Relaxed structures from a DFT study of these cases:
- a 2-atom Ir cluster on bare IrO2(110)
- a single Ir adatom on bare IrO2(110)
- a 3-atom Ir cluster on bare IrO2(110)
- a 4-atom Ir cluster on bare IrO2(110)
- a 5-atom Ir cluster on bare IrO2(110)
- a 6-atom Ir cluster on bare IrO2(110)

They can include metastable forms and reference structures, such as a clean host or a free molecule. Learned potentials proposed many of the starting structures, and made any amorphous part.

A slab (Ir41O72, net moment 1.1 μB), relaxed in PBEsol with the first 36 atoms held:
113
Lattice="11.395 0 0 -4.3741 10.5221 0 0 0 27.2" pbc="T T F"
O 0 0 2
O 8.767 1.754 2
O 6.139 3.507 2
O 3.51 5.261 2
O 0.882 7.015 2
O -1.746 8.768 2
O 2.398 0.748 3.21
Ir 4.383 0.877 3.21
Ir 10.081 0.877 3.21
O 6.369 1.006 3.21
O -0.23 2.501 3.21
Ir 1.755 2.63 3.21
Ir 7.453 2.63 3.21
O 3.741 2.76 3.21
O 8.536 4.255 3.21
Ir -0.873 4.384 3.21
Ir 4.824 4.384 3.21
O 1.112 4.514 3.21
O 5.908 6.008 3.21
Ir 2.196 6.138 3.21
Ir 7.894 6.138 3.21
O -1.516 6.267 3.21
O 3.28 7.762 3.21
Ir -0.432 7.892 3.21
Ir 5.266 7.892 3.21
O 7.251 8.021 3.21
O 0.652 9.516 3.21
Ir -3.06 9.645 3.21
Ir 2.638 9.645 3.21
O 4.623 9.775 3.21
O 0 0 4.419
O 8.767 1.754 4.419
O 6.139 3.507 4.419
O 3.51 5.261 4.419
O 0.882 7.015 4.419
O -1.746 8.768 4.419
O 4.285 0.672 5.137
O 1.635 2.44 5.131
O -1.02 4.202 5.135
O 7.752 5.971 5.138
O 5.121 7.687 5.144
O 2.531 9.457 5.147
O 6.749 1.565 6.294
Ir 3.058 1.684 6.327
O 4.122 3.321 6.291
Ir 0.393 3.458 6.325
O 1.48 5.079 6.285
Ir 9.148 5.213 6.338
O -1.147 6.829 6.297
O 7.625 8.58 6.296
O 4.997 10.332 6.285
Ir 6.981 10.461 6.348
O 1.952 0.062 6.387
Ir 8.728 1.692 6.37
O -0.686 1.818 6.378
Ir 6.104 3.447 6.364
O 8.079 3.577 6.426
Ir 3.47 5.207 6.372
O 5.455 5.331 6.445
Ir 0.838 6.96 6.376
Ir 6.528 6.964 6.358
Ir -1.779 8.707 6.371
Ir 3.914 8.706 6.367
O 0.207 8.839 6.438
Ir 1.302 10.462 6.357
O 2.824 7.086 6.454
O 1.783 2.63 7.48
O -0.943 4.382 7.547
O 4.448 0.898 7.567
O 7.928 6.226 7.57
O 5.292 7.937 7.597
O 2.695 9.711 7.597
O 8.638 1.591 8.339
O 6.079 3.382 8.331
O 3.477 5.192 8.331
O -1.814 8.606 8.34
O 6.869 10.315 8.286
O 0.795 6.922 8.352
O 2.29 0.629 9.105
O -0.29 2.374 9.051
O 1.042 4.409 9.17
Ir 1.676 2.524 9.381
Ir 10.016 0.763 9.515
Ir -0.929 4.235 9.491
Ir 2.116 6.017 9.536
Ir 7.803 6.013 9.497
Ir 5.173 7.776 9.544
Ir -3.155 9.526 9.495
Ir 2.554 9.532 9.542
Ir 4.247 0.729 9.585
Ir 7.355 2.524 9.59
O 3.678 2.625 9.551
O 8.447 4.144 9.564
Ir 4.78 4.244 9.552
O 5.827 5.898 9.608
Ir -0.509 7.764 9.613
O 0.594 9.372 9.642
O -1.633 6.144 9.72
O 3.201 7.659 9.707
O 7.162 7.887 9.731
O 6.251 0.878 9.752
O 4.539 9.655 9.761
O 0.066 0.054 10.72
O 6.074 3.423 10.747
O 8.829 1.795 10.806
O 3.38 4.977 10.794
O 0.673 6.656 10.843
O -1.785 8.916 10.848
Ir 3.069 0.081 11.681
Ir 1.119 1.601 11.687
Ir -1.055 2.767 11.709
Ir 2.114 3.781 11.74
Ir 0.066 4.883 11.788

A slab (Ir41O72, net moment 1.6 μB), relaxed in RPBE with the first 36 atoms held:
113
Lattice="11.395 0 0 -4.3741 10.5221 0 0 0 27.2" pbc="T T F"
O 0 0 2
O 8.767 1.754 2
O 6.139 3.507 2
O 3.51 5.261 2
O 0.882 7.015 2
O -1.746 8.768 2
O 2.398 0.748 3.21
Ir 4.383 0.877 3.21
Ir 10.081 0.877 3.21
O 6.369 1.006 3.21
O -0.23 2.501 3.21
Ir 1.755 2.63 3.21
Ir 7.453 2.63 3.21
O 3.741 2.76 3.21
O 8.536 4.255 3.21
Ir -0.873 4.384 3.21
Ir 4.824 4.384 3.21
O 1.112 4.514 3.21
O 5.908 6.008 3.21
Ir 2.196 6.138 3.21
Ir 7.894 6.138 3.21
O -1.516 6.267 3.21
O 3.28 7.762 3.21
Ir -0.432 7.892 3.21
Ir 5.266 7.892 3.21
O 7.251 8.021 3.21
O 0.652 9.516 3.21
Ir -3.06 9.645 3.21
Ir 2.638 9.645 3.21
O 4.623 9.775 3.21
O 0 0 4.419
O 8.767 1.754 4.419
O 6.139 3.507 4.419
O 3.51 5.261 4.419
O 0.882 7.015 4.419
O -1.746 8.768 4.419
O 4.257 0.721 5.176
O 1.617 2.446 5.186
O -0.99 4.185 5.186
O 7.798 5.961 5.176
O 5.139 7.7 5.184
O 2.51 9.455 5.184
O 6.753 1.575 6.363
Ir 3.026 1.72 6.434
Ir 8.74 1.71 6.439
O 4.119 3.334 6.36
Ir 6.11 3.462 6.426
O 1.493 5.083 6.367
Ir 3.48 5.216 6.432
Ir 9.193 5.209 6.434
O -1.131 6.836 6.36
Ir 0.853 6.97 6.432
Ir 6.559 6.966 6.418
O 7.629 8.594 6.363
Ir -1.777 8.725 6.426
Ir 3.922 8.724 6.44
O 5.002 10.342 6.373
Ir 1.287 10.484 6.418
Ir 6.991 10.48 6.439
O 1.956 0.09 6.505
O -0.671 1.841 6.519
Ir 0.412 3.464 6.451
O 8.099 3.595 6.505
O 5.473 5.343 6.488
O 2.837 7.098 6.481
O 0.205 8.858 6.488
O 4.43 0.981 7.673
O 1.795 2.699 7.724
O -0.826 4.447 7.724
O 7.972 6.22 7.673
O 5.291 7.855 7.682
O 2.594 9.654 7.682
O 6.086 3.424 8.442
O 3.44 5.125 8.446
O 0.784 6.897 8.446
O -1.803 8.688 8.442
O 8.725 1.717 8.452
O 7.003 10.47 8.452
O 3.228 7.684 9.395
O 4.562 9.683 9.43
Ir 4.29 0.806 9.628
Ir 7.864 6.024 9.628
Ir 10.014 0.776 9.686
Ir 7.359 2.543 9.739
Ir 1.678 2.553 9.719
Ir -0.915 4.283 9.719
Ir 4.8 4.293 9.735
O 5.894 5.902 9.719
Ir 2.149 6.067 9.679
Ir -0.506 7.834 9.735
Ir 5.212 7.804 9.682
Ir -3.105 9.525 9.739
O 0.559 9.461 9.719
Ir 2.577 9.562 9.682
O 2.319 0.669 9.809
O 6.263 0.934 9.778
O 8.494 4.152 9.809
O 7.225 7.896 9.779
O -0.295 2.403 9.898
O 3.669 2.686 9.853
O 1.064 4.441 9.926
O -1.557 6.173 9.853
O 6.089 3.438 10.948
O -1.791 8.696 10.948
O 8.568 1.454 11.033
O 3.598 5.395 11.024
O 0.972 7.147 11.024
O 6.82 10.224 11.033
Ir 4.232 6.978 12.076
Ir 2.19 8.341 12.076
Ir 5.601 9.032 12.093
Ir 3.562 10.392 12.093
Ir 3.89 8.676 13.933

A slab (Ir41O72, net moment 1.5 μB), relaxed in PBEsol with the first 36 atoms held:
113
Lattice="11.395 0 0 -4.3741 10.5221 0 0 0 27.2" pbc="T T F"
O 0 0 2
O 8.767 1.754 2
O 6.139 3.507 2
O 3.51 5.261 2
O 0.882 7.015 2
O -1.746 8.768 2
O 2.398 0.748 3.21
Ir 4.383 0.877 3.21
Ir 10.081 0.877 3.21
O 6.369 1.006 3.21
O -0.23 2.501 3.21
Ir 1.755 2.63 3.21
Ir 7.453 2.63 3.21
O 3.741 2.76 3.21
O 8.536 4.255 3.21
Ir -0.873 4.384 3.21
Ir 4.824 4.384 3.21
O 1.112 4.514 3.21
O 5.908 6.008 3.21
Ir 2.196 6.138 3.21
Ir 7.894 6.138 3.21
O -1.516 6.267 3.21
O 3.28 7.762 3.21
Ir -0.432 7.892 3.21
Ir 5.266 7.892 3.21
O 7.251 8.021 3.21
O 0.652 9.516 3.21
Ir -3.06 9.645 3.21
Ir 2.638 9.645 3.21
O 4.623 9.775 3.21
O 0 0 4.419
O 8.767 1.754 4.419
O 6.139 3.507 4.419
O 3.51 5.261 4.419
O 0.882 7.015 4.419
O -1.746 8.768 4.419
O 4.245 0.709 5.132
O 1.604 2.428 5.142
O -1.002 4.166 5.142
O 7.792 5.946 5.132
O 5.134 7.689 5.136
O 2.501 9.446 5.136
O 6.747 1.567 6.292
Ir 3.019 1.708 6.349
O 4.114 3.325 6.288
O 1.487 5.075 6.293
Ir 9.185 5.197 6.349
O -1.137 6.829 6.288
Ir 6.553 6.952 6.331
O 7.624 8.585 6.292
Ir 3.913 8.71 6.348
O 4.996 10.333 6.298
Ir 1.276 10.473 6.331
O 1.946 0.075 6.441
Ir 8.731 1.698 6.373
Ir 6.103 3.449 6.362
Ir 0.404 3.451 6.364
O 8.089 3.58 6.441
Ir 3.473 5.204 6.366
O 5.464 5.327 6.42
Ir 0.844 6.958 6.366
O 2.826 7.081 6.404
Ir -1.786 8.713 6.362
O 0.194 8.844 6.421
Ir 6.983 10.468 6.373
O -0.681 1.825 6.452
O 4.431 0.981 7.545
O 7.972 6.222 7.545
O 5.279 7.838 7.545
O 2.583 9.637 7.545
O 1.796 2.697 7.59
O -0.827 4.447 7.59
O 8.705 1.689 8.334
O 6.07 3.398 8.323
O 3.427 5.102 8.326
O 0.768 6.877 8.326
O -1.82 8.663 8.323
O 6.985 10.44 8.334
O 3.211 7.659 9.201
O 4.54 9.651 9.23
Ir 9.992 0.743 9.517
Ir 4.269 0.776 9.461
Ir 1.658 2.524 9.534
Ir -0.934 4.254 9.534
O 5.88 5.874 9.541
Ir 2.132 6.042 9.507
Ir 7.845 5.994 9.461
Ir 5.192 7.775 9.495
O 0.539 9.438 9.541
Ir 2.558 9.532 9.494
O 2.3 0.644 9.624
O 6.241 0.901 9.602
Ir 7.34 2.509 9.568
O 8.479 4.125 9.624
Ir 4.781 4.266 9.563
Ir -0.524 7.806 9.563
O 7.203 7.862 9.602
Ir -3.129 9.495 9.568
O -0.311 2.38 9.697
O 3.648 2.655 9.665
O 1.043 4.409 9.723
O -1.577 6.142 9.664
O 6.07 3.407 10.737
O -1.812 8.666 10.737
O 8.532 1.398 10.81
O 3.592 5.384 10.799
O 0.965 7.137 10.799
O 6.783 10.168 10.81
Ir 4.206 6.966 11.815
Ir 2.189 8.312 11.815
Ir 5.558 8.991 11.827
Ir 3.541 10.337 11.827
Ir 3.87 8.647 13.646

A slab (Ir42O72, net moment 3.8 μB), relaxed in r2SCAN+rVV10 with the first 36 atoms held:
114
Lattice="11.395 0 0 -4.3741 10.5221 0 0 0 27.2" pbc="T T F"
O 0 0 2
O 8.767 1.754 2
O 6.139 3.507 2
O 3.51 5.261 2
O 0.882 7.015 2
O -1.746 8.768 2
O 2.398 0.748 3.21
Ir 4.383 0.877 3.21
Ir 10.081 0.877 3.21
O 6.369 1.006 3.21
O -0.23 2.501 3.21
Ir 1.755 2.63 3.21
Ir 7.453 2.63 3.21
O 3.741 2.76 3.21
O 8.536 4.255 3.21
Ir -0.873 4.384 3.21
Ir 4.824 4.384 3.21
O 1.112 4.514 3.21
O 5.908 6.008 3.21
Ir 2.196 6.138 3.21
Ir 7.894 6.138 3.21
O -1.516 6.267 3.21
O 3.28 7.762 3.21
Ir -0.432 7.892 3.21
Ir 5.266 7.892 3.21
O 7.251 8.021 3.21
O 0.652 9.516 3.21
Ir -3.06 9.645 3.21
Ir 2.638 9.645 3.21
O 4.623 9.775 3.21
O 0 0 4.419
O 8.767 1.754 4.419
O 6.139 3.507 4.419
O 3.51 5.261 4.419
O 0.882 7.015 4.419
O -1.746 8.768 4.419
O 4.444 1.042 5.11
O 1.818 2.792 5.132
O -0.752 4.567 5.14
O 8.018 6.26 5.133
O 5.395 8.011 5.113
O 2.726 9.776 5.098
Ir 5.711 0.063 6.279
O 2.014 0.189 6.291
Ir 3.083 1.821 6.331
O -0.607 1.942 6.306
O 8.164 3.693 6.308
O 5.539 5.441 6.29
Ir 6.637 7.054 6.335
O 2.908 7.19 6.273
Ir 4.005 8.805 6.283
O 0.265 8.953 6.27
Ir 0.043 0.054 6.376
O 6.814 1.687 6.369
Ir 8.807 1.814 6.355
O 4.181 3.437 6.43
Ir 0.468 3.571 6.374
Ir 6.171 3.568 6.375
Ir -2.139 5.31 6.375
Ir 3.554 5.315 6.379
Ir 0.916 7.067 6.36
O 7.706 8.689 6.431
Ir -1.714 8.83 6.38
O 5.08 10.447 6.371
O 1.564 5.188 6.452
O -1.068 6.944 6.454
O 2.617 9.617 7.399
O 4.334 0.876 7.496
O 5.285 7.847 7.506
O 1.707 2.575 7.594
O -0.902 4.34 7.627
O 7.862 6.07 7.597
O 8.92 1.985 8.296
O 0.921 7.077 8.308
O 0.142 0.148 8.359
O 6.22 3.696 8.355
O 3.632 5.395 8.361
O -1.672 8.935 8.365
O 6.471 1.167 9.073
O 4.725 9.93 9.068
Ir 2.75 9.82 9.294
O 3.364 7.935 9.362
O 0.773 9.668 9.369
Ir 4.505 1.028 9.465
Ir 10.151 0.996 9.532
Ir 7.531 2.745 9.531
Ir 1.84 2.78 9.523
Ir 2.301 6.309 9.537
Ir 7.994 6.278 9.525
Ir -0.314 8.058 9.541
Ir 5.348 8.061 9.474
O 3.811 2.922 9.572
Ir -0.781 4.527 9.564
Ir 4.924 4.532 9.636
O 7.369 8.151 9.583
Ir -2.963 9.798 9.641
O 2.497 0.908 9.712
O 1.21 4.664 9.659
O 6.015 6.16 9.718
O -1.416 6.419 9.662
O -0.145 2.629 9.766
O 8.617 4.386 9.762
O 8.673 1.621 10.736
O 1.059 7.277 10.806
O 6.106 3.305 10.855
O 3.657 5.663 10.909
O -1.423 9.054 10.924
O 6.846 10.426 10.862
Ir 3.183 10.47 11.633
Ir 5.516 1.391 11.71
Ir 5.317 9.177 11.702
Ir 3.963 7.229 12.126
Ir 1.919 8.55 12.09
Ir -0.098 9.906 12.157

A slab (Ir42O72, net moment 3.7 μB), relaxed in r2SCAN+rVV10 with the first 36 atoms held:
114
Lattice="11.395 0 0 -4.3741 10.5221 0 0 0 27.2" pbc="T T F"
O 0 0 2
O 8.767 1.754 2
O 6.139 3.507 2
O 3.51 5.261 2
O 0.882 7.015 2
O -1.746 8.768 2
O 2.398 0.748 3.21
Ir 4.383 0.877 3.21
Ir 10.081 0.877 3.21
O 6.369 1.006 3.21
O -0.23 2.501 3.21
Ir 1.755 2.63 3.21
Ir 7.453 2.63 3.21
O 3.741 2.76 3.21
O 8.536 4.255 3.21
Ir -0.873 4.384 3.21
Ir 4.824 4.384 3.21
O 1.112 4.514 3.21
O 5.908 6.008 3.21
Ir 2.196 6.138 3.21
Ir 7.894 6.138 3.21
O -1.516 6.267 3.21
O 3.28 7.762 3.21
Ir -0.432 7.892 3.21
Ir 5.266 7.892 3.21
O 7.251 8.021 3.21
O 0.652 9.516 3.21
Ir -3.06 9.645 3.21
Ir 2.638 9.645 3.21
O 4.623 9.775 3.21
O 0 0 4.419
O 8.767 1.754 4.419
O 6.139 3.507 4.419
O 3.51 5.261 4.419
O 0.882 7.015 4.419
O -1.746 8.768 4.419
O 4.364 0.898 5.125
O 1.749 2.649 5.134
O -0.859 4.379 5.138
O 7.923 6.122 5.129
O 5.274 7.888 5.123
O 2.624 9.66 5.123
Ir 5.688 0.008 6.335
O 5.503 5.387 6.345
Ir 6.608 6.998 6.337
O 2.863 7.147 6.345
O 7.671 8.636 6.347
Ir 3.945 8.774 6.327
O 5.033 10.399 6.347
Ir 0 0.004 6.361
O 1.984 0.133 6.359
O 6.78 1.627 6.358
Ir 3.057 1.764 6.352
Ir 8.767 1.76 6.375
O -0.644 1.886 6.371
O 4.151 3.381 6.364
Ir 0.439 3.511 6.37
Ir 6.142 3.506 6.361
O 8.128 3.64 6.365
O 1.523 5.134 6.375
Ir -2.182 5.259 6.366
Ir 3.508 5.262 6.362
O -1.103 6.883 6.367
Ir 0.878 7.014 6.375
Ir -1.741 8.768 6.36
O 0.239 8.9 6.355
O 5.278 7.885 7.495
O 2.604 9.669 7.547
O 4.367 0.88 7.56
O 1.749 2.631 7.599
O -0.877 4.384 7.619
O 7.932 6.114 7.583
O 0.045 0.07 8.31
O 8.773 1.823 8.345
O 6.141 3.48 8.317
O 3.466 5.198 8.31
O 0.824 6.988 8.345
O -1.716 8.782 8.317
O 3.28 7.76 9.215
O 4.628 9.781 9.214
O 5.894 5.994 9.327
O 7.263 8.045 9.327
Ir 5.258 7.901 9.404
Ir 4.36 0.897 9.478
Ir 10.074 0.878 9.512
Ir 1.716 2.661 9.533
Ir 4.838 4.364 9.526
Ir 2.196 6.149 9.512
Ir -3.033 9.646 9.526
Ir 2.65 9.64 9.515
O 2.384 0.776 9.641
O 6.335 1.016 9.577
Ir 7.41 2.638 9.595
O 3.713 2.767 9.639
Ir -0.918 4.418 9.562
Ir -0.452 7.934 9.595
O 0.634 9.549 9.578
O -0.258 2.526 9.71
O 1.083 4.535 9.709
Ir 7.829 6.185 9.709
O 8.503 4.278 9.763
O -1.546 6.295 9.762
O 6.108 3.529 10.741
O -1.775 8.793 10.741
O 8.63 1.508 10.842
O 3.647 5.433 10.769
O 1.061 7.241 10.842
O 6.919 10.335 10.769
Ir 4.484 6.911 11.786
Ir 2.407 8.325 11.826
Ir 5.874 8.996 11.786
Ir 3.771 10.37 11.825
Ir 6.968 6.76 11.952
Ir 4.15 8.64 13.587

A slab (Ir42O72, net moment 0.9 μB), relaxed in r2SCAN+rVV10 with the first 36 atoms held:
114
Lattice="11.395 0 0 -4.3741 10.5221 0 0 0 27.2" pbc="T T F"
O 0 0 2
O 8.767 1.754 2
O 6.139 3.507 2
O 3.51 5.261 2
O 0.882 7.015 2
O -1.746 8.768 2
O 2.398 0.748 3.21
Ir 4.383 0.877 3.21
Ir 10.081 0.877 3.21
O 6.369 1.006 3.21
O -0.23 2.501 3.21
Ir 1.755 2.63 3.21
Ir 7.453 2.63 3.21
O 3.741 2.76 3.21
O 8.536 4.255 3.21
Ir -0.873 4.384 3.21
Ir 4.824 4.384 3.21
O 1.112 4.514 3.21
O 5.908 6.008 3.21
Ir 2.196 6.138 3.21
Ir 7.894 6.138 3.21
O -1.516 6.267 3.21
O 3.28 7.762 3.21
Ir -0.432 7.892 3.21
Ir 5.266 7.892 3.21
O 7.251 8.021 3.21
O 0.652 9.516 3.21
Ir -3.06 9.645 3.21
Ir 2.638 9.645 3.21
O 4.623 9.775 3.21
O 0 0 4.419
O 8.767 1.754 4.419
O 6.139 3.507 4.419
O 3.51 5.261 4.419
O 0.882 7.015 4.419
O -1.746 8.768 4.419
O 4.431 0.998 5.128
O 1.841 2.773 5.134
O -0.782 4.486 5.134
O 7.996 6.234 5.124
O 5.345 8.003 5.12
O 2.696 9.771 5.126
Ir 5.709 0.049 6.339
O 2.01 0.172 6.314
O -0.615 1.925 6.309
O 8.154 3.673 6.312
O 5.526 5.423 6.304
Ir 6.624 7.036 6.324
O 2.886 7.185 6.3
Ir 3.966 8.811 6.327
O 0.26 8.941 6.313
Ir 0.027 0.043 6.351
O 6.805 1.666 6.407
Ir 3.085 1.801 6.358
Ir 8.795 1.797 6.369
O 4.178 3.42 6.418
Ir 0.471 3.546 6.366
Ir 6.167 3.545 6.365
O 1.55 5.174 6.43
Ir -2.154 5.29 6.352
Ir 3.534 5.301 6.367
O -1.077 6.92 6.415
Ir 0.903 7.057 6.371
O 7.696 8.676 6.37
Ir -1.717 8.807 6.369
O 5.061 10.437 6.368
O 5.264 7.85 7.483
O 4.337 0.833 7.575
O 1.732 2.602 7.604
O -0.9 4.335 7.6
O 7.893 6.068 7.562
O 2.595 9.672 7.551
O 0.116 0.192 8.288
O 8.838 1.909 8.333
O 6.214 3.591 8.329
O 3.545 5.297 8.324
O 0.92 7.112 8.338
O -1.648 8.878 8.335
O 4.691 9.851 9.087
O 3.346 7.831 9.23
O 7.306 8.13 9.158
Ir 5.327 7.979 9.393
Ir 4.435 0.973 9.493
Ir 10.124 0.953 9.503
O 6.412 1.096 9.543
Ir 1.8 2.726 9.539
Ir -0.826 4.468 9.531
Ir 2.256 6.233 9.521
Ir -3.013 9.741 9.508
Ir 2.724 9.711 9.508
Ir 7.482 2.723 9.591
O 3.792 2.852 9.588
Ir 4.914 4.455 9.552
O 5.993 6.091 9.558
O -1.429 6.349 9.589
Ir 7.956 6.271 9.577
Ir -0.364 7.989 9.595
O 2.456 0.845 9.727
O 8.587 4.361 9.746
O 1.155 4.604 9.668
O 0.694 9.631 9.701
O -0.184 2.589 9.755
O 6.934 10.417 10.74
O 8.707 1.614 10.82
O 6.168 3.566 10.755
O 3.662 5.476 10.805
O -1.873 8.691 10.839
O 1.076 7.285 10.85
Ir 8.11 7.554 11.695
Ir 5.923 8.973 11.732
Ir 3.885 10.373 11.716
Ir 4.437 6.978 11.85
Ir 2.54 8.354 11.825
Ir 6.388 7.018 13.204

A slab (Ir42O72, net moment 4.4 μB), relaxed in r2SCAN+rVV10 with the first 36 atoms held:
114
Lattice="11.395 0 0 -4.3741 10.5221 0 0 0 27.2" pbc="T T F"
O 0 0 2
O 8.767 1.754 2
O 6.139 3.507 2
O 3.51 5.261 2
O 0.882 7.015 2
O -1.746 8.768 2
O 2.398 0.748 3.21
Ir 4.383 0.877 3.21
Ir 10.081 0.877 3.21
O 6.369 1.006 3.21
O -0.23 2.501 3.21
Ir 1.755 2.63 3.21
Ir 7.453 2.63 3.21
O 3.741 2.76 3.21
O 8.536 4.255 3.21
Ir -0.873 4.384 3.21
Ir 4.824 4.384 3.21
O 1.112 4.514 3.21
O 5.908 6.008 3.21
Ir 2.196 6.138 3.21
Ir 7.894 6.138 3.21
O -1.516 6.267 3.21
O 3.28 7.762 3.21
Ir -0.432 7.892 3.21
Ir 5.266 7.892 3.21
O 7.251 8.021 3.21
O 0.652 9.516 3.21
Ir -3.06 9.645 3.21
Ir 2.638 9.645 3.21
O 4.623 9.775 3.21
O 0 0 4.419
O 8.767 1.754 4.419
O 6.139 3.507 4.419
O 3.51 5.261 4.419
O 0.882 7.015 4.419
O -1.746 8.768 4.419
O 4.444 1.042 5.111
O 1.814 2.787 5.133
O -0.748 4.571 5.14
O 8.015 6.254 5.133
O 5.394 8.01 5.113
O 2.729 9.782 5.098
Ir 5.707 0.056 6.28
O 2.011 0.183 6.298
Ir 3.079 1.815 6.332
O -0.61 1.936 6.309
O 8.16 3.687 6.311
O 5.536 5.434 6.296
Ir 6.633 7.047 6.334
O 2.904 7.183 6.273
Ir 4.001 8.799 6.282
O 0.261 8.946 6.271
Ir 0.039 0.047 6.377
O 6.81 1.68 6.363
Ir 8.803 1.808 6.356
O 4.177 3.43 6.43
Ir 0.463 3.565 6.375
Ir 6.167 3.561 6.376
O 1.56 5.18 6.449
Ir -2.143 5.304 6.375
Ir 3.55 5.308 6.38
Ir 0.912 7.06 6.36
O 7.702 8.681 6.431
Ir -1.718 8.823 6.38
O 5.076 10.44 6.366
O -1.072 6.937 6.452
O 2.612 9.609 7.397
O 4.327 0.867 7.499
O 5.279 7.836 7.505
O 1.694 2.557 7.597
O -0.913 4.324 7.629
O 7.85 6.053 7.599
O 8.914 1.974 8.299
O 0.914 7.065 8.308
O 0.134 0.137 8.36
O 6.212 3.683 8.358
O 3.625 5.383 8.362
O -1.678 8.923 8.364
O 6.46 1.15 9.066
O 4.717 9.914 9.062
Ir 2.741 9.804 9.289
O 3.357 7.918 9.363
O 0.763 9.651 9.367
Ir 4.495 1.011 9.467
Ir 10.141 0.979 9.533
Ir 7.521 2.728 9.532
Ir 1.831 2.764 9.526
Ir 2.292 6.295 9.538
Ir 7.986 6.262 9.527
Ir -0.324 8.043 9.54
Ir 5.34 8.046 9.473
O 3.802 2.906 9.572
Ir -0.79 4.512 9.566
Ir 4.915 4.516 9.638
O 7.361 8.135 9.579
Ir -2.973 9.781 9.64
O 2.487 0.892 9.718
O 1.201 4.649 9.658
O 6.007 6.145 9.719
O -1.425 6.403 9.659
O -0.154 2.614 9.77
O 8.609 4.37 9.767
O 8.657 1.595 10.735
O 1.051 7.267 10.808
O 6.099 3.288 10.859
O 3.644 5.651 10.914
O -1.433 9.04 10.923
O 6.835 10.408 10.864
Ir 3.176 10.454 11.628
Ir 5.513 1.382 11.707
Ir 5.307 9.153 11.702
Ir 3.948 7.208 12.138
Ir 1.908 8.539 12.09
Ir -0.112 9.896 12.154

A slab (Ir42O72, net moment 0.9 μB), relaxed in r2SCAN+rVV10 with the first 36 atoms held:
114
Lattice="11.395 0 0 -4.3741 10.5221 0 0 0 27.2" pbc="T T F"
O 0 0 2
O 8.767 1.754 2
O 6.139 3.507 2
O 3.51 5.261 2
O 0.882 7.015 2
O -1.746 8.768 2
O 2.398 0.748 3.21
Ir 4.383 0.877 3.21
Ir 10.081 0.877 3.21
O 6.369 1.006 3.21
O -0.23 2.501 3.21
Ir 1.755 2.63 3.21
Ir 7.453 2.63 3.21
O 3.741 2.76 3.21
O 8.536 4.255 3.21
Ir -0.873 4.384 3.21
Ir 4.824 4.384 3.21
O 1.112 4.514 3.21
O 5.908 6.008 3.21
Ir 2.196 6.138 3.21
Ir 7.894 6.138 3.21
O -1.516 6.267 3.21
O 3.28 7.762 3.21
Ir -0.432 7.892 3.21
Ir 5.266 7.892 3.21
O 7.251 8.021 3.21
O 0.652 9.516 3.21
Ir -3.06 9.645 3.21
Ir 2.638 9.645 3.21
O 4.623 9.775 3.21
O 0 0 4.419
O 8.767 1.754 4.419
O 6.139 3.507 4.419
O 3.51 5.261 4.419
O 0.882 7.015 4.419
O -1.746 8.768 4.419
O 4.349 0.765 5.128
O 1.694 2.539 5.118
O -0.963 4.31 5.128
O 7.81 6.055 5.13
O 5.171 7.751 5.133
O 2.592 9.534 5.131
O 6.762 1.589 6.329
Ir 3.065 1.706 6.324
O 4.138 3.342 6.311
Ir 0.399 3.485 6.324
O 1.498 5.104 6.311
Ir 9.169 5.242 6.35
O -1.128 6.854 6.328
O 7.642 8.605 6.321
O 5.013 10.36 6.321
Ir 6.996 10.485 6.348
O 1.967 0.086 6.361
Ir 8.739 1.725 6.372
O -0.675 1.85 6.361
Ir 6.121 3.472 6.374
O 8.096 3.612 6.4
Ir 3.491 5.232 6.354
O 5.477 5.358 6.409
Ir 0.856 6.985 6.374
Ir 6.55 6.988 6.362
O 2.844 7.115 6.41
Ir -1.762 8.731 6.371
Ir 3.938 8.731 6.362
O 0.227 8.862 6.401
Ir 1.321 10.479 6.35
O 1.739 2.606 7.468
O 4.42 0.825 7.572
O -0.935 4.397 7.571
O 7.917 6.204 7.593
O 5.299 7.941 7.603
O 2.693 9.697 7.594
O 8.682 1.692 8.346
O 6.137 3.444 8.347
O 3.54 5.305 8.291
O 0.824 6.99 8.348
O -1.771 8.666 8.344
O 6.908 10.353 8.285
O 2.333 0.679 9.141
O -0.269 2.417 9.14
O 3.695 2.72 9.166
O 1.092 4.456 9.165
Ir 1.712 2.569 9.361
Ir 4.299 0.843 9.541
Ir 10.039 0.808 9.505
Ir -0.873 4.293 9.543
Ir 4.782 4.324 9.506
Ir 2.157 6.074 9.508
Ir 7.858 6.065 9.522
Ir 5.22 7.825 9.544
Ir -3.107 9.578 9.503
Ir 2.583 9.585 9.523
Ir 7.409 2.567 9.618
Ir -0.477 7.826 9.618
O 6.327 0.931 9.695
O 8.486 4.203 9.671
O 5.875 5.948 9.681
O -1.571 6.201 9.694
O 3.236 7.708 9.681
O 7.209 7.946 9.703
O 0.622 9.45 9.67
O 4.57 9.707 9.704
O 0.048 0.068 10.711
O 3.38 5.063 10.714
O 8.913 1.855 10.845
O 5.906 3.28 10.843
O 0.76 6.712 10.847
O -1.711 8.941 10.839
Ir 1.053 1.581 11.728
Ir 3.063 0.205 11.785
Ir 4.412 2.239 11.809
Ir -0.992 2.897 11.786
Ir 2.372 3.564 11.752
Ir 0.368 4.942 11.805
